Relaxed structures: P63/mmc NbSe2(0001) on P-3m1 Ta2C(0001)

7 cells of NbSe2(0001) on 9 of Ta2C(0001), with [1-540] along [11-20]; the film is strained by +1.5% and +1.5% in the plane and −1.0% along its normal. The learned potential PET-MAD placed the film on the substrate, for up to three pairs of terminations. DFT then relaxed up to 6 Å on each side of the interface, with the rest of the substrate held and the rest of the film rigid, and the same atoms of each slab alone.

The interface (27 C, 14 Nb, 28 Se and 54 Ta atoms), relaxed in r2SCAN+rVV10:
123
Lattice="9.3079 0 0 -4.6539 8.0609 0 0 0 38.4" pbc="T T F"
Ta 1.552 0.9 7.134
Ta 4.655 0.9 7.134
Ta 7.758 0.9 7.134
Ta 0.001 3.587 7.134
Ta 3.104 3.587 7.134
Ta 6.206 3.587 7.134
Ta -1.55 6.274 7.134
Ta 1.553 6.274 7.134
Ta 4.655 6.274 7.134
C 0.005 0.004 8.401
C 3.107 0.004 8.401
C 6.21 0.004 8.401
C -1.547 2.691 8.401
C 1.556 2.691 8.401
C 4.659 2.691 8.401
C -3.098 5.378 8.401
C 0.005 5.378 8.401
C 3.107 5.378 8.401
Ta 0.005 1.795 9.646
Ta 3.108 1.795 9.646
Ta 6.21 1.795 9.646
Ta -1.546 4.482 9.646
Ta 1.556 4.482 9.646
Ta 4.659 4.482 9.646
Ta -3.098 7.169 9.646
Ta 0.005 7.169 9.646
Ta 3.108 7.169 9.646
Ta 1.551 0.896 12.062
Ta 4.654 0.896 12.062
Ta 7.757 0.896 12.062
Ta 0 3.583 12.062
Ta 3.103 3.583 12.062
Ta 6.205 3.583 12.062
Ta -1.551 6.269 12.062
Ta 1.551 6.269 12.062
Ta 4.654 6.269 12.062
C 0 0 13.314
C 3.103 0 13.314
C 6.205 0 13.314
C -1.551 2.687 13.314
C 1.551 2.687 13.314
C 4.654 2.687 13.314
C -3.103 5.374 13.314
C 0 5.374 13.314
C 3.103 5.374 13.314
Ta 0 1.791 14.566
Ta 3.103 1.791 14.566
Ta 6.205 1.791 14.566
Ta -1.551 4.478 14.566
Ta 1.551 4.478 14.566
Ta 4.654 4.478 14.566
Ta -3.103 7.165 14.566
Ta 0 7.165 14.566
Ta 3.103 7.165 14.566
Ta 1.578 0.88 16.987
Ta 4.675 0.874 17.015
Ta 7.759 0.88 17.01
Ta 0.024 3.571 17.023
Ta 3.135 3.583 17.008
Ta 6.229 3.567 16.99
Ta -1.513 6.239 17.012
Ta 4.679 6.261 17.015
Ta 1.576 6.252 17.062
C 1.561 2.686 18.231
C 7.766 2.663 18.246
C -4.641 8.042 18.222
C -1.524 8.048 18.23
C 4.662 2.69 18.255
C -3.073 5.366 18.254
C 0.046 5.354 18.301
C 3.11 5.392 18.295
C 1.544 8.029 18.298
Ta -0.003 1.737 19.439
Ta 3.083 1.812 19.433
Ta -3.05 7.175 19.439
Ta 6.182 1.787 19.48
Ta -1.526 4.429 19.492
Ta 4.68 4.514 19.475
Ta 1.588 4.424 19.573
Ta -0.03 7.146 19.558
Ta 3.142 7.207 19.561
Se 6.207 3.591 21.595
Se 5.653 0.198 21.719
Se 0.109 4.83 21.716
Se 3.537 5.761 21.718
Se -0.352 1.355 21.95
Se 2.863 2.33 21.931
Se -2.553 7.112 21.958
Nb 2.176 4.344 23.44
Nb -0.444 6.704 23.439
Nb 2.909 7.801 23.44
Nb 4.916 2.092 23.488
Nb -1.148 3.258 23.495
Nb 5.521 5.451 23.499
Nb 1.542 0.929 23.652
Se 5.567 0.143 25.058
Se 6.199 3.594 25.128
Se 0.208 4.785 25.066
Se 3.521 5.874 25.063
Se -2.431 6.99 25.145
Se -0.519 1.316 25.153
Se 2.928 2.496 25.154
Se 3.549 0.537 28.106
Se 6.874 1.689 28.106
Se 0.89 2.84 28.106
Se 4.214 3.992 28.106
Se -1.769 5.144 28.106
Se 1.555 6.295 28.106
Se 4.879 7.447 28.106
Nb 1.557 0.92 29.735
Nb 4.881 2.072 29.735
Nb -1.103 3.223 29.735
Nb 2.221 4.375 29.735
Nb 5.546 5.527 29.735
Nb -0.438 6.678 29.735
Nb 2.886 7.83 29.735
Se 3.549 0.534 31.384
Se 6.873 1.686 31.384
Se 0.889 2.837 31.384
Se 4.214 3.989 31.384
Se -1.77 5.14 31.384
Se 1.554 6.292 31.384
Se 4.878 7.443 31.384

The strained slab of P63/mmc NbSe2(0001) alone (14 Nb and 28 Se atoms), relaxed in r2SCAN+rVV10:
42
Lattice="9.3079 0 0 -4.6539 8.0609 0 0 0 23.04" pbc="T T F"
Se 5.527 0.143 6.73
Se -0.456 1.294 6.73
Se 2.868 2.446 6.73
Se 6.192 3.598 6.73
Se 0.208 4.749 6.73
Se 3.533 5.901 6.73
Se -2.451 7.052 6.73
Nb 1.539 0.9 8.389
Nb 4.863 2.051 8.389
Nb -1.121 3.203 8.389
Nb 2.204 4.355 8.389
Nb 5.528 5.506 8.389
Nb -0.456 6.658 8.389
Nb 2.869 7.809 8.389
Se 5.53 0.134 10.027
Se -0.453 1.286 10.027
Se 2.871 2.438 10.027
Se 6.195 3.589 10.027
Se 0.211 4.741 10.027
Se 3.536 5.892 10.027
Se -2.448 7.044 10.027
Se 3.522 0.514 12.986
Se 6.846 1.665 12.986
Se 0.863 2.817 12.986
Se 4.187 3.968 12.986
Se -1.797 5.12 12.986
Se 1.528 6.271 12.986
Se 4.852 7.423 12.986
Nb 1.529 0.897 14.615
Nb 4.854 2.048 14.615
Nb -1.13 3.2 14.615
Nb 2.194 4.351 14.615
Nb 5.519 5.503 14.615
Nb -0.465 6.655 14.615
Nb 2.859 7.806 14.615
Se 3.522 0.511 16.263
Se 6.846 1.662 16.263
Se 0.862 2.814 16.263
Se 4.186 3.965 16.263
Se -1.797 5.117 16.263
Se 1.527 6.268 16.263
Se 4.851 7.42 16.263
